Relaxed structures: In0.6875Ga0.3125As/In0.1875Al0.8125As0.4375Sb0.5625 on In0.75Al0.25As(001)

Each layer is strained to the substrate's lattice, and an alloy is one quasirandom cell.

Bulk In0.1875Al0.8125As0.4375Sb0.5625, strained in its (001) plane (13 Al, 7 As, 3 In and 9 Sb atoms), relaxed in r2SCAN+rVV10:
32
Lattice="8.4584 0 0 0 8.4584 0 0 0 12.0783" pbc="T T T"
In 8.44 4.135 0.658
Al 0.082 0.085 0.799
Al 4.236 4.26 0.794
Al 4.113 8.452 0.921
As 2.071 0.042 2.316
Sb 6.358 0.02 2.302
Sb 2.144 4.209 2.403
Sb 6.305 4.206 2.431
Al 2.023 6.493 3.782
Al 2.121 1.981 3.882
Al 6.452 6.399 3.873
Al 6.327 2.048 3.97
As 0.014 1.966 5.241
As 0.021 6.505 5.237
As 4.209 2.026 5.318
Sb 4.227 6.387 5.31
In 8.455 4.238 6.592
Al 4.242 4.097 6.677
Al 8.454 0.005 6.769
Al 4.244 0.085 6.864
As 2.101 8.418 8.13
As 6.368 0.04 8.214
Sb 6.295 4.188 8.339
Sb 2.179 4.281 8.253
Al 2.143 6.496 9.658
Al 6.318 6.501 9.69
In 2.047 1.994 9.792
Al 6.431 1.952 9.807
Sb 0.019 6.475 11.215
As 8.38 1.949 11.299
Sb 4.209 6.419 11.315
Sb 4.306 2.066 11.404

A superlattice of the two layers (20 Al, 35 As, 6 Ga, 22 In and 13 Sb atoms), relaxed in r2SCAN:
96
Lattice="8.4584 0 0 0 8.4584 0 0 0 35.8772" pbc="T T T"
In 4.189 4.14 0.636
In 0.037 4.214 0.584
In 0.007 0.029 0.684
Ga 4.213 0.083 0.722
As 6.239 0.043 2.131
As 6.355 4.203 2.105
As 2.212 0.034 2.167
As 2.099 4.21 2.19
In 6.3 6.331 3.627
In 6.321 2.142 3.724
In 2.157 6.345 3.698
In 2.134 2.126 3.759
As 8.43 6.353 5.15
As 8.448 2.114 5.251
As 4.237 2.23 5.336
As 4.26 6.243 5.275
In 8.431 4.269 6.747
In 4.253 8.442 6.729
In 8.426 8.426 6.738
Ga 4.251 4.262 6.757
As 2.217 4.334 8.165
As 2.114 8.361 8.228
As 6.336 0.001 8.314
As 6.237 4.236 8.253
In 2.145 2.129 9.623
Ga 6.303 2.12 9.628
Ga 2.151 6.339 9.615
Ga 6.311 6.343 9.62
As 8.456 6.315 10.906
As 8.351 2.144 10.993
As 4.237 6.416 11.011
As 4.327 2.037 11.102
In 4.271 4.255 12.538
In 8.415 4.255 12.537
Ga 4.256 8.429 12.46
In 8.437 8.434 12.469
As 2.232 8.447 13.869
As 6.231 8.423 13.934
As 2.116 4.235 14.017
As 6.342 4.251 14.141
In 2.173 2.072 15.475
In 2.153 6.382 15.506
In 6.29 2.038 15.553
In 6.306 6.412 15.62
As 0.037 1.961 16.983
As 0.043 6.47 17.066
As 4.194 2.098 17.163
As 4.184 6.36 17.188
In 0.016 4.183 18.402
Al 0.119 0.024 18.484
Al 4.112 0.005 18.516
Al 4.207 4.224 18.479
Sb 6.351 0.028 19.924
As 2.11 0.025 19.982
Sb 2.168 4.207 20.135
Sb 6.287 4.194 20.097
Al 6.435 6.409 21.51
Al 2.05 6.501 21.471
Al 2.129 1.958 21.555
Al 6.331 2.033 21.623
As 0.014 1.955 22.898
As 0.011 6.508 22.876
As 4.22 2.015 22.983
Sb 4.244 6.389 22.992
In 8.452 4.238 24.237
Al 4.25 4.089 24.335
Al 8.451 8.456 24.419
Al 4.251 0.085 24.533
As 2.098 8.417 25.781
As 6.375 0.039 25.871
Sb 2.179 4.281 25.899
Sb 6.298 4.185 25.995
Al 2.141 6.497 27.306
Al 6.322 6.501 27.338
In 2.048 1.994 27.442
Al 6.435 1.949 27.458
As 8.379 1.954 28.949
Sb 0.017 6.472 28.862
Sb 4.212 6.434 28.955
Sb 4.311 2.05 29.053
In 8.428 4.136 30.391
Al 0.075 0.085 30.515
Al 4.237 4.264 30.482
Al 4.121 8.447 30.669
As 2.052 0.042 32.033
Sb 6.378 0.012 32.055
Sb 2.163 4.208 32.093
Sb 6.273 4.214 32.144
Al 2.007 6.479 33.477
Al 2.124 1.995 33.581
Al 6.458 6.379 33.623
Al 6.312 2.069 33.692
As 0.019 2.086 34.917
As 4.19 1.976 35.014
As 0.044 6.383 34.962
Sb 4.195 6.47 34.998
